Relaxed structures from a DFT study of vanadium on W's site beside O on Se's site in free-standing monolayer 2H-WSe2

They can include metastable forms and reference structures, such as a clean host or a free molecule. Learned potentials proposed many of the starting structures, and made any amorphous part.

A slab (OSe71VW35, charge +2, net moment 3 μB), relaxed in r2SCAN+rVV10:
108
Lattice="19.7951 0 0 -9.8975 17.143 0 0 0 19" pbc="T T F"
Se 0 1.899 7.695
Se 3.291 1.914 7.909
Se 16.505 1.914 7.91
Se -1.664 4.765 7.895
Se 1.664 4.765 7.895
Se 4.957 4.764 7.946
Se 14.838 4.763 7.947
Se -3.303 7.619 7.947
Se 0 7.629 7.926
Se 3.303 7.619 7.946
Se -6.587 13.327 7.947
Se 6.587 13.327 7.948
Se -4.932 16.185 7.933
Se 4.932 16.185 7.935
Se 6.597 1.911 7.957
Se 9.898 1.91 7.967
Se 13.199 1.911 7.959
Se 8.249 4.764 7.969
Se 11.546 4.764 7.969
Se 6.602 7.621 7.965
Se 9.898 7.62 7.975
Se 13.193 7.62 7.965
Se -4.95 10.472 7.966
Se -1.651 10.478 7.954
Se 1.651 10.478 7.954
Se 4.951 10.473 7.966
Se 8.249 10.478 7.969
Se 11.545 10.478 7.969
Se -3.294 13.332 7.96
Se 0 13.334 7.959
Se 3.295 13.333 7.961
Se 9.897 13.346 7.958
Se -8.266 16.203 7.962
Se -1.645 16.195 7.96
Se 1.646 16.195 7.961
Se 8.266 16.203 7.963
V 0.001 0.157 9.522
W -1.536 2.817 9.495
W 1.538 2.817 9.495
W 3.311 0.008 9.582
W 6.591 0.004 9.619
W 9.898 0.004 9.631
W 13.204 0.004 9.62
W 16.485 0.008 9.584
W 4.917 2.855 9.606
W 8.243 2.859 9.633
W 11.553 2.858 9.634
W 14.879 2.855 9.607
W 0 5.696 9.563
W 3.294 5.699 9.598
W 6.592 5.714 9.63
W 9.898 5.713 9.64
W 13.203 5.715 9.631
W 16.502 5.7 9.599
W -4.944 8.561 9.629
W -1.645 8.562 9.611
W 1.645 8.562 9.611
W 4.945 8.562 9.629
W 8.245 8.575 9.638
W 11.55 8.575 9.639
W -6.6 11.436 9.631
W -3.297 11.427 9.627
W 0 11.424 9.624
W 3.297 11.427 9.627
W 6.6 11.436 9.632
W 9.898 11.443 9.633
W -8.225 14.289 9.612
W -4.952 14.293 9.618
W -1.647 14.289 9.627
W 1.647 14.289 9.627
W 4.953 14.292 9.62
W 8.226 14.289 9.612
O 0.001 1.909 10.481
Se 3.188 1.914 11.228
Se 16.608 1.914 11.229
Se -1.606 4.684 11.221
Se 1.607 4.684 11.22
Se -8.305 16.274 11.19
Se 8.307 16.274 11.191
Se 6.567 1.909 11.285
Se 9.897 1.907 11.301
Se 13.228 1.909 11.286
Se 4.924 4.751 11.28
Se 8.239 4.761 11.302
Se 11.556 4.761 11.303
Se 14.871 4.752 11.281
Se -3.282 7.595 11.282
Se 0 7.582 11.263
Se 3.282 7.594 11.281
Se 6.591 7.616 11.302
Se 9.898 7.621 11.305
Se 13.204 7.616 11.303
Se -4.945 10.472 11.294
Se -1.647 10.463 11.288
Se 1.647 10.463 11.288
Se 4.945 10.472 11.294
Se 8.248 10.486 11.302
Se 11.547 10.486 11.302
Se -6.594 13.348 11.296
Se -3.301 13.337 11.29
Se 0 13.33 11.294
Se 3.301 13.337 11.291
Se 6.594 13.348 11.297
Se 9.898 13.371 11.281
Se -4.964 16.204 11.28
Se -1.656 16.196 11.293
Se 1.656 16.196 11.294
Se 4.964 16.204 11.281

A slab (OSe71VW35, charge +1, net moment 2 μB), relaxed in r2SCAN+rVV10:
108
Lattice="19.7951 0 0 -9.8975 17.143 0 0 0 19" pbc="T T F"
Se 0 1.895 7.693
Se 3.29 1.91 7.91
Se 16.496 1.92 7.904
Se -1.665 4.754 7.901
Se 1.661 4.767 7.891
Se 4.96 4.764 7.947
Se 14.839 4.766 7.949
Se -3.305 7.619 7.947
Se 0.001 7.629 7.926
Se 6.586 13.329 7.949
Se -4.928 16.183 7.934
Se 4.938 16.189 7.938
Se 6.595 1.911 7.961
Se 9.9 1.911 7.971
Se 13.196 1.908 7.959
Se 8.25 4.762 7.974
Se 11.543 4.765 7.972
Se 3.303 7.616 7.95
Se 6.601 7.621 7.968
Se 9.899 7.62 7.979
Se 13.193 7.618 7.971
Se -4.949 10.472 7.969
Se -1.652 10.476 7.957
Se 1.65 10.479 7.955
Se 4.952 10.474 7.968
Se 8.25 10.476 7.972
Se 11.545 10.479 7.974
Se -6.586 13.324 7.95
Se -3.295 13.332 7.964
Se 0.002 13.334 7.962
Se 3.294 13.331 7.96
Se 9.9 13.345 7.96
Se -8.27 16.206 7.97
Se -1.645 16.192 7.964
Se 1.645 16.195 7.961
Se 8.269 16.201 7.954
V -0.022 0.168 9.522
W -1.542 2.796 9.496
W 1.541 2.825 9.491
W 3.316 0.001 9.584
W 6.592 0.004 9.621
W 9.897 0.003 9.632
W 13.202 0 9.619
W 16.502 0.02 9.576
W 4.913 2.857 9.606
W 8.242 2.854 9.635
W 11.556 2.861 9.635
W 14.871 2.858 9.606
W -3.29 5.703 9.599
W -0.001 5.696 9.561
W 3.292 5.691 9.598
W 6.593 5.715 9.631
W 9.896 5.714 9.643
W 13.201 5.71 9.633
W -4.944 8.562 9.631
W -1.646 8.557 9.611
W 1.646 8.564 9.61
W 4.943 8.564 9.629
W 8.245 8.572 9.641
W 11.551 8.576 9.642
W -6.598 11.433 9.634
W -3.296 11.427 9.629
W -0.001 11.425 9.624
W 3.297 11.425 9.627
W 6.602 11.437 9.632
W 9.895 11.444 9.634
W -8.222 14.289 9.613
W -4.954 14.294 9.621
W -1.646 14.286 9.629
W 1.651 14.291 9.627
W 4.949 14.292 9.618
W 8.228 14.29 9.61
O 0.011 1.903 10.482
Se 3.184 1.912 11.224
Se 16.601 1.918 11.229
Se -1.605 4.674 11.215
Se 1.604 4.685 11.22
Se -8.309 16.278 11.185
Se 8.309 16.273 11.19
Se 6.564 1.909 11.284
Se 9.9 1.907 11.3
Se 13.228 1.905 11.285
Se 4.924 4.751 11.28
Se 8.238 4.758 11.302
Se 11.554 4.761 11.305
Se 14.874 4.752 11.28
Se -3.282 7.594 11.283
Se 0.002 7.58 11.26
Se 3.281 7.59 11.277
Se 6.588 7.617 11.302
Se 9.898 7.621 11.307
Se 13.205 7.614 11.302
Se -4.943 10.472 11.295
Se -1.646 10.459 11.286
Se 1.646 10.463 11.287
Se 4.947 10.474 11.293
Se 8.247 10.485 11.302
Se 11.546 10.488 11.302
Se -6.594 13.347 11.297
Se -3.302 13.338 11.29
Se 0.003 13.33 11.293
Se 3.302 13.336 11.289
Se 6.594 13.352 11.292
Se 9.898 13.373 11.28
Se -4.961 16.203 11.282
Se -1.656 16.194 11.293
Se 1.657 16.196 11.294
Se 4.975 16.209 11.271

A slab (OSe71VW35, charge +1), relaxed in r2SCAN+rVV10:
108
Lattice="19.7951 0 0 -9.8975 17.143 0 0 0 19" pbc="T T F"
Se 0 1.874 7.694
Se 3.304 1.917 7.899
Se 16.491 1.917 7.899
Se -1.658 4.748 7.9
Se 1.658 4.748 7.899
Se 4.959 4.767 7.946
Se 14.836 4.767 7.946
Se -3.303 7.613 7.949
Se 0 7.628 7.925
Se 3.304 7.613 7.949
Se -6.583 13.326 7.939
Se 6.583 13.326 7.939
Se -4.941 16.192 7.939
Se 4.941 16.192 7.939
Se 6.596 1.906 7.961
Se 9.898 1.911 7.972
Se 13.199 1.907 7.961
Se 8.252 4.762 7.971
Se 11.543 4.762 7.971
Se 6.599 7.617 7.967
Se 9.898 7.621 7.979
Se 13.196 7.617 7.967
Se -4.952 10.475 7.971
Se -1.649 10.476 7.953
Se 1.649 10.476 7.953
Se 4.952 10.475 7.97
Se 8.252 10.476 7.973
Se 11.543 10.477 7.973
Se -3.298 13.333 7.963
Se 0 13.336 7.962
Se 3.298 13.333 7.963
Se 9.898 13.356 7.968
Se -8.286 16.208 7.971
Se -1.644 16.192 7.958
Se 1.644 16.192 7.958
Se 8.286 16.208 7.971
V 0 0.222 9.538
W -1.558 2.787 9.491
W 1.558 2.787 9.491
W 3.29 0.021 9.578
W 9.898 0.002 9.631
W 16.506 0.021 9.578
W 4.921 2.867 9.605
W 8.238 2.857 9.634
W 11.557 2.857 9.634
W 14.875 2.867 9.605
W -3.285 5.689 9.597
W 0 5.7 9.563
W 3.286 5.689 9.597
W 6.597 5.711 9.631
W 9.898 5.714 9.641
W 13.198 5.711 9.631
W -4.944 8.562 9.629
W -1.648 8.56 9.609
W 1.648 8.56 9.609
W 4.944 8.562 9.629
W 8.24 8.572 9.64
W 11.555 8.572 9.64
W -3.292 11.425 9.627
W 0 11.425 9.622
W 3.292 11.425 9.626
W 6.608 11.441 9.632
W 13.187 11.441 9.632
W 9.898 11.45 9.635
W -8.202 14.277 9.615
W -4.96 14.295 9.619
W -1.651 14.291 9.627
W 1.651 14.291 9.627
W 4.96 14.295 9.618
W 8.203 14.277 9.615
W -3.299 17.139 9.62
W 3.299 17.139 9.62
O 0 1.894 10.497
Se 3.198 1.92 11.232
Se 16.597 1.92 11.232
Se -1.599 4.669 11.214
Se 1.6 4.669 11.214
Se -8.321 16.276 11.184
Se 8.321 16.276 11.184
Se 6.564 1.905 11.283
Se 9.898 1.907 11.297
Se 13.231 1.905 11.282
Se 4.924 4.754 11.28
Se 8.241 4.758 11.303
Se 11.554 4.758 11.303
Se 14.871 4.754 11.28
Se -3.281 7.588 11.277
Se 0 7.582 11.26
Se 3.281 7.588 11.277
Se 6.587 7.613 11.302
Se 9.898 7.622 11.304
Se 13.209 7.613 11.302
Se -4.945 10.474 11.29
Se -1.644 10.46 11.286
Se 1.644 10.46 11.286
Se 4.946 10.474 11.289
Se 8.249 10.484 11.301
Se 11.546 10.484 11.301
Se -6.587 13.346 11.306
Se -3.304 13.338 11.286
Se 0 13.332 11.289
Se 3.305 13.338 11.286
Se 6.587 13.346 11.306
Se 9.898 13.379 11.275
Se -4.975 16.213 11.272
Se -1.654 16.193 11.295
Se 1.654 16.194 11.295
Se 4.975 16.213 11.271

A slab (OSe71VW35, net moment 1 μB), relaxed in r2SCAN+rVV10:
108
Lattice="19.7951 0 0 -9.8975 17.143 0 0 0 19" pbc="T T F"
Se 0.001 1.884 7.694
Se 3.297 1.918 7.906
Se 16.5 1.919 7.904
Se -1.66 4.752 7.9
Se 1.66 4.753 7.9
Se 14.837 4.765 7.949
Se 0 7.626 7.929
Se 6.586 13.328 7.949
Se -4.937 16.189 7.939
Se 4.938 16.189 7.938
Se 6.596 1.909 7.962
Se 9.897 1.91 7.974
Se 13.2 1.909 7.962
Se 4.958 4.765 7.95
Se 8.25 4.763 7.975
Se 11.545 4.763 7.975
Se -3.302 7.615 7.952
Se 3.302 7.615 7.952
Se 6.601 7.62 7.972
Se 9.898 7.621 7.981
Se 13.194 7.62 7.972
Se -4.95 10.473 7.971
Se -1.651 10.477 7.959
Se 1.651 10.477 7.959
Se 4.95 10.473 7.97
Se 8.25 10.478 7.975
Se 11.545 10.479 7.975
Se -6.585 13.328 7.95
Se -3.295 13.333 7.964
Se 0 13.335 7.965
Se 3.295 13.333 7.964
Se 9.898 13.349 7.964
Se -8.274 16.207 7.963
Se -1.646 16.194 7.964
Se 1.646 16.194 7.963
Se 8.276 16.207 7.963
V 0.001 0.184 9.523
W -1.546 2.798 9.496
W 1.547 2.799 9.496
W 3.297 0.017 9.578
W 6.593 0.001 9.622
W 9.898 0.002 9.633
W 13.202 0 9.62
W 16.499 0.018 9.577
W 4.92 2.861 9.607
W 8.24 2.858 9.636
W 11.556 2.858 9.636
W 14.876 2.86 9.606
W 0 5.695 9.563
W 3.289 5.693 9.601
W 6.594 5.712 9.633
W 9.898 5.714 9.644
W 13.201 5.712 9.633
W 16.506 5.693 9.6
W -4.943 8.563 9.631
W -1.646 8.56 9.612
W 1.645 8.56 9.612
W 4.943 8.563 9.631
W 8.245 8.575 9.642
W 11.55 8.575 9.642
W -6.6 11.436 9.633
W -3.297 11.427 9.629
W 0 11.425 9.625
W 3.297 11.427 9.629
W 6.6 11.437 9.633
W 9.898 11.445 9.635
W -8.221 14.29 9.613
W -4.952 14.294 9.62
W -1.649 14.289 9.629
W 1.649 14.29 9.629
W 4.953 14.294 9.619
W 8.221 14.29 9.612
O -0.001 1.894 10.488
Se 3.191 1.917 11.23
Se 16.604 1.917 11.23
Se -1.603 4.674 11.217
Se 1.603 4.674 11.218
Se -8.313 16.278 11.186
Se 8.314 16.279 11.185
Se 6.564 1.907 11.285
Se 9.898 1.906 11.299
Se 13.231 1.906 11.284
Se 4.923 4.751 11.281
Se 8.24 4.759 11.304
Se 11.556 4.759 11.303
Se 14.872 4.751 11.28
Se -3.281 7.59 11.279
Se 0 7.578 11.261
Se 3.281 7.59 11.279
Se 6.589 7.616 11.302
Se 9.898 7.622 11.306
Se 13.206 7.615 11.301
Se -4.945 10.473 11.294
Se -1.646 10.461 11.286
Se 1.647 10.461 11.286
Se 4.945 10.473 11.293
Se 8.248 10.488 11.301
Se 11.547 10.488 11.302
Se -3.302 13.338 11.29
Se 0 13.331 11.292
Se 3.303 13.338 11.289
Se -6.593 13.35 11.296
Se 6.594 13.351 11.295
Se 9.897 13.375 11.277
Se -4.974 16.21 11.274
Se -1.657 16.195 11.294
Se 1.658 16.195 11.293
Se 4.975 16.21 11.273

A slab (OSe71VW35, charge +1, net moment 2 μB), relaxed in HSE06:
108
Lattice="19.7233 0 0 -9.8616 17.0809 0 0 0 19" pbc="T T F"
Se -0.002 1.905 7.704
Se 3.268 1.898 7.925
Se 16.435 1.913 7.902
Se -1.662 4.742 7.9
Se 4.94 4.744 7.942
Se 14.782 4.75 7.946
Se 1.656 4.76 7.886
Se -3.295 7.592 7.944
Se -0.002 7.605 7.922
Se 3.292 7.59 7.946
Se -6.555 13.271 7.947
Se 6.559 13.277 7.945
Se -4.902 16.121 7.932
Se 4.917 16.132 7.939
Se 6.569 1.902 7.961
Se 9.863 1.904 7.967
Se 13.149 1.903 7.957
Se 8.22 4.744 7.97
Se 11.501 4.747 7.967
Se 6.578 7.592 7.963
Se 9.862 7.592 7.974
Se 13.144 7.591 7.966
Se -4.932 10.433 7.966
Se -1.645 10.439 7.953
Se 1.644 10.442 7.95
Se 4.934 10.436 7.964
Se 8.22 10.438 7.967
Se 11.503 10.44 7.972
Se -3.282 13.283 7.964
Se 0.002 13.287 7.958
Se 3.282 13.284 7.957
Se 9.865 13.299 7.962
Se -8.227 16.141 7.981
Se -1.637 16.135 7.963
Se 1.638 16.136 7.958
Se 8.233 16.141 7.955
V -0.029 0.159 9.524
W -1.548 2.795 9.496
W 1.523 2.84 9.496
W 6.569 0.002 9.619
W 9.864 0.005 9.627
W 13.15 0.002 9.614
W 16.439 0.023 9.576
W 8.212 2.843 9.629
W 14.819 2.85 9.601
W 4.897 2.85 9.604
W 11.512 2.85 9.628
W -3.283 5.683 9.593
W 0 5.682 9.556
W 3.282 5.671 9.592
W 6.566 5.692 9.624
W 9.86 5.693 9.634
W 13.15 5.69 9.625
W -1.643 8.528 9.603
W 1.639 8.534 9.602
W 4.928 8.533 9.621
W 8.215 8.542 9.632
W 11.508 8.542 9.634
W 14.796 8.531 9.624
W -6.573 11.391 9.629
W -3.285 11.382 9.623
W 0.001 11.384 9.617
W 3.284 11.385 9.619
W 6.58 11.393 9.624
W 9.857 11.401 9.629
W -8.182 14.223 9.612
W -4.935 14.242 9.619
W -1.638 14.235 9.623
W 1.644 14.238 9.621
W 4.933 14.238 9.612
W 8.187 14.237 9.606
W -6.538 17.065 9.591
O 0.016 1.927 10.479
Se 3.171 1.905 11.215
Se 16.536 1.913 11.227
Se -1.603 4.667 11.208
Se 1.6 4.686 11.219
Se -8.266 16.208 11.183
Se 8.269 16.207 11.188
Se 6.541 1.904 11.277
Se 9.864 1.901 11.291
Se 13.179 1.901 11.275
Se 4.906 4.736 11.273
Se 8.209 4.742 11.291
Se 11.51 4.744 11.294
Se 14.815 4.737 11.271
Se -3.272 7.567 11.272
Se -0.001 7.558 11.251
Se 3.271 7.567 11.265
Se 6.565 7.588 11.29
Se 9.861 7.593 11.296
Se 13.156 7.586 11.292
Se -4.925 10.431 11.287
Se -1.639 10.422 11.276
Se 1.641 10.425 11.276
Se 4.928 10.435 11.281
Se 8.216 10.445 11.292
Se 11.503 10.446 11.292
Se -6.563 13.291 11.295
Se -3.286 13.285 11.281
Se 0.004 13.281 11.283
Se 3.289 13.287 11.279
Se 6.566 13.297 11.286
Se 9.861 13.323 11.27
Se -4.928 16.137 11.287
Se -1.644 16.135 11.284
Se 1.65 16.136 11.285
Se 4.951 16.15 11.262

A slab (OSe71VW35, charge +1), relaxed in HSE06:
108
Lattice="19.7233 0 0 -9.8616 17.0809 0 0 0 19" pbc="T T F"
Se 0 1.866 7.697
Se 3.293 1.912 7.893
Se 16.43 1.912 7.892
Se -1.653 4.731 7.893
Se 1.655 4.731 7.894
Se 4.942 4.75 7.938
Se 14.781 4.75 7.937
Se -3.291 7.586 7.939
Se 0 7.599 7.916
Se 3.291 7.585 7.94
Se -1.644 10.439 7.944
Se 1.644 10.439 7.945
Se -6.553 13.275 7.926
Se 6.553 13.275 7.926
Se -4.923 16.135 7.936
Se 4.923 16.135 7.936
Se 6.573 1.901 7.955
Se 9.861 1.905 7.965
Se 13.15 1.901 7.955
Se 8.222 4.746 7.962
Se 11.501 4.746 7.962
Se 6.577 7.59 7.958
Se 9.861 7.593 7.971
Se 13.147 7.59 7.957
Se -4.934 10.436 7.963
Se 4.934 10.435 7.964
Se 8.222 10.44 7.965
Se 11.502 10.44 7.965
Se -3.284 13.288 7.957
Se 0 13.288 7.955
Se 3.284 13.287 7.957
Se 9.862 13.313 7.97
Se -1.638 16.136 7.952
Se 1.638 16.136 7.952
Se -8.257 16.154 7.983
Se 8.257 16.153 7.982
V 0 0.254 9.544
W -1.555 2.779 9.485
W 1.556 2.778 9.485
W 3.285 0.03 9.574
W 9.862 0.002 9.621
W 16.438 0.03 9.573
W 8.21 2.85 9.624
W 11.513 2.85 9.623
W 4.902 2.856 9.596
W 14.821 2.856 9.595
W 0.001 5.678 9.552
W 3.278 5.671 9.586
W 6.573 5.692 9.619
W 9.862 5.692 9.629
W 13.151 5.692 9.618
W 16.445 5.671 9.585
W -1.641 8.53 9.596
W 1.641 8.529 9.596
W 4.927 8.528 9.617
W 8.21 8.543 9.628
W 11.513 8.543 9.628
W 14.797 8.528 9.616
W -6.584 11.403 9.621
W -3.281 11.384 9.615
W 0 11.382 9.61
W 3.281 11.384 9.615
W 6.585 11.403 9.621
W 9.862 11.404 9.626
W -8.152 14.214 9.61
W -4.945 14.241 9.61
W -1.642 14.242 9.616
W 1.643 14.242 9.616
W 4.945 14.241 9.61
W 8.152 14.214 9.61
W -3.288 17.079 9.611
W 3.287 17.079 9.611
O 0 1.888 10.496
Se 3.19 1.919 11.227
Se 16.534 1.919 11.226
Se -1.597 4.657 11.199
Se 1.597 4.656 11.2
Se 0 7.555 11.244
Se -8.288 16.211 11.167
Se 8.288 16.212 11.166
Se 6.543 1.901 11.269
Se 9.862 1.901 11.284
Se 13.18 1.901 11.268
Se 4.908 4.739 11.267
Se 8.211 4.743 11.289
Se 11.512 4.743 11.288
Se 14.815 4.739 11.266
Se -3.269 7.562 11.261
Se 3.268 7.562 11.262
Se 6.564 7.586 11.287
Se 9.862 7.594 11.288
Se 13.16 7.586 11.286
Se -4.927 10.434 11.272
Se -1.639 10.422 11.27
Se 1.639 10.422 11.271
Se 4.927 10.434 11.273
Se 8.218 10.445 11.287
Se 11.505 10.445 11.287
Se -6.553 13.291 11.302
Se -3.289 13.29 11.271
Se 0 13.282 11.275
Se 3.289 13.29 11.272
Se 6.553 13.292 11.303
Se 9.862 13.33 11.258
Se -1.647 16.136 11.282
Se 1.648 16.136 11.282
Se -4.953 16.153 11.261
Se 4.953 16.154 11.26

A slab (OSe71VW35, net moment 1 μB), relaxed in HSE06:
108
Lattice="19.7233 0 0 -9.8616 17.0809 0 0 0 19" pbc="T T F"
Se 0 1.884 7.702
Se 3.283 1.911 7.909
Se 16.44 1.911 7.909
Se -1.655 4.736 7.903
Se 1.656 4.736 7.902
Se 4.94 4.747 7.95
Se 0 7.598 7.929
Se -6.558 13.278 7.95
Se 6.558 13.278 7.95
Se -4.916 16.13 7.941
Se 4.916 16.13 7.942
Se 6.572 1.902 7.963
Se 9.862 1.903 7.975
Se 13.151 1.902 7.963
Se 8.221 4.746 7.974
Se 11.503 4.746 7.974
Se 14.783 4.747 7.95
Se -3.29 7.587 7.952
Se 3.29 7.587 7.952
Se 6.578 7.593 7.971
Se 9.862 7.593 7.98
Se 13.146 7.592 7.971
Se -4.931 10.434 7.97
Se -1.644 10.439 7.959
Se 1.645 10.439 7.959
Se 4.931 10.435 7.97
Se 8.22 10.441 7.974
Se 11.504 10.441 7.973
Se -3.281 13.284 7.964
Se 0 13.286 7.965
Se 3.282 13.284 7.965
Se 9.862 13.303 7.966
Se -8.237 16.148 7.968
Se -1.639 16.135 7.965
Se 1.639 16.135 7.965
Se 8.237 16.148 7.968
V 0 0.181 9.523
W -1.542 2.793 9.498
W 1.542 2.793 9.498
W 3.29 0.017 9.579
W 6.571 0.001 9.619
W 9.862 0.002 9.631
W 13.152 0.001 9.619
W 16.433 0.017 9.579
W 8.21 2.848 9.633
W 11.513 2.848 9.633
W 4.903 2.851 9.605
W 14.821 2.851 9.605
W 0 5.676 9.561
W 3.28 5.673 9.597
W 6.57 5.692 9.629
W 9.862 5.694 9.639
W 13.153 5.692 9.629
W 16.444 5.673 9.598
W -4.925 8.532 9.627
W -1.64 8.529 9.608
W 1.64 8.529 9.608
W 4.925 8.532 9.627
W 8.215 8.545 9.637
W 11.508 8.545 9.637
W -6.575 11.394 9.629
W -3.284 11.385 9.625
W 0 11.383 9.622
W 3.285 11.385 9.626
W 6.575 11.394 9.63
W 9.862 11.403 9.631
W -8.185 14.238 9.61
W -4.931 14.24 9.617
W -1.642 14.237 9.626
W 1.642 14.237 9.627
W 4.932 14.24 9.618
W 8.186 14.238 9.61
O 0 1.9 10.485
Se 3.183 1.912 11.226
Se 16.541 1.912 11.227
Se -1.6 4.662 11.214
Se 1.6 4.662 11.213
Se -8.276 16.214 11.181
Se 8.276 16.214 11.181
Se 6.542 1.901 11.278
Se 9.862 1.9 11.292
Se 13.182 1.901 11.279
Se 4.907 4.735 11.274
Se 8.21 4.743 11.296
Se 11.513 4.743 11.296
Se 14.816 4.735 11.275
Se -3.269 7.563 11.273
Se 0 7.552 11.255
Se 3.27 7.563 11.272
Se 6.566 7.588 11.293
Se 9.862 7.595 11.298
Se 13.157 7.589 11.294
Se -4.926 10.434 11.287
Se -1.64 10.423 11.279
Se 1.641 10.423 11.28
Se 4.926 10.434 11.287
Se 8.218 10.45 11.294
Se 11.505 10.45 11.294
Se -6.566 13.299 11.29
Se -3.288 13.289 11.283
Se 0 13.282 11.286
Se 3.289 13.289 11.283
Se 6.566 13.299 11.29
Se 9.862 13.327 11.269
Se -4.951 16.149 11.269
Se -1.65 16.136 11.288
Se 1.65 16.136 11.288
Se 4.951 16.149 11.269

A slab (OSe71VW35, charge +2, net moment 1 μB), relaxed in HSE06:
108
Lattice="19.7233 0 0 -9.8616 17.0809 0 0 0 19" pbc="T T F"
Se -0.003 1.906 7.7
Se 3.269 1.899 7.926
Se 16.435 1.913 7.895
Se -1.661 4.746 7.901
Se 4.936 4.744 7.942
Se 14.779 4.75 7.947
Se 1.658 4.761 7.884
Se -3.292 7.592 7.946
Se -0.006 7.604 7.924
Se -6.553 13.274 7.942
Se 6.56 13.273 7.937
Se -4.901 16.119 7.927
Se 4.915 16.133 7.939
Se 8.23 16.143 7.946
Se 6.571 1.902 7.964
Se 9.86 1.904 7.969
Se 13.148 1.908 7.957
Se 8.219 4.748 7.972
Se 11.502 4.747 7.97
Se 3.291 7.592 7.95
Se 6.579 7.589 7.965
Se 9.859 7.592 7.976
Se 13.145 7.595 7.967
Se -4.934 10.432 7.967
Se -1.644 10.442 7.956
Se 1.645 10.44 7.951
Se 4.931 10.435 7.965
Se 8.22 10.439 7.963
Se 11.505 10.439 7.973
Se -3.28 13.281 7.968
Se -0.001 13.285 7.959
Se 3.281 13.287 7.955
Se 9.865 13.3 7.959
Se -8.223 16.139 7.98
Se -1.636 16.139 7.964
Se 1.64 16.135 7.957
V -0.028 0.158 9.52
W -1.553 2.793 9.493
W 1.515 2.841 9.493
W 9.868 0.005 9.629
W 13.148 0.007 9.614
W 16.441 0.028 9.572
W 8.212 2.849 9.633
W 11.509 2.848 9.631
W 14.824 2.847 9.601
W 4.899 2.853 9.606
W 0.006 5.68 9.559
W 3.28 5.67 9.595
W 6.561 5.69 9.627
W 9.863 5.693 9.638
W 13.15 5.697 9.628
W 16.437 5.683 9.596
W -4.925 8.53 9.627
W -1.644 8.532 9.608
W 1.634 8.533 9.606
W 4.931 8.531 9.624
W 8.213 8.548 9.634
W 11.507 8.54 9.637
W -6.573 11.4 9.63
W -3.287 11.377 9.626
W 0.004 11.383 9.62
W 3.282 11.39 9.621
W 6.581 11.393 9.623
W 9.856 11.4 9.627
W -8.179 14.217 9.61
W -4.936 14.245 9.62
W -1.637 14.24 9.626
W 1.642 14.237 9.622
W 4.938 14.233 9.61
W 8.181 14.243 9.601
W -6.53 17.063 9.591
W -3.297 17.078 9.62
O 0.012 1.921 10.475
Se 3.17 1.903 11.213
Se 16.539 1.911 11.231
Se -1.604 4.666 11.208
Se 1.6 4.68 11.224
Se -8.263 16.207 11.182
Se 8.269 16.207 11.186
Se 6.542 1.902 11.279
Se 9.861 1.9 11.296
Se 13.18 1.904 11.278
Se 4.902 4.734 11.28
Se 8.208 4.746 11.296
Se 11.513 4.743 11.298
Se 14.813 4.735 11.273
Se -3.27 7.566 11.278
Se -0.004 7.556 11.256
Se 3.27 7.568 11.268
Se 6.567 7.587 11.295
Se 9.858 7.594 11.299
Se 13.156 7.59 11.298
Se -4.929 10.431 11.291
Se -1.638 10.425 11.282
Se 1.644 10.425 11.281
Se 4.927 10.436 11.281
Se 11.503 10.448 11.292
Se 8.216 10.45 11.296
Se -6.563 13.295 11.3
Se -3.286 13.285 11.281
Se 0.002 13.281 11.288
Se 3.291 13.292 11.281
Se 6.569 13.297 11.287
Se 9.858 13.326 11.266
Se -4.929 16.135 11.293
Se -1.644 16.14 11.288
Se 1.654 16.135 11.288
Se 4.952 16.15 11.258
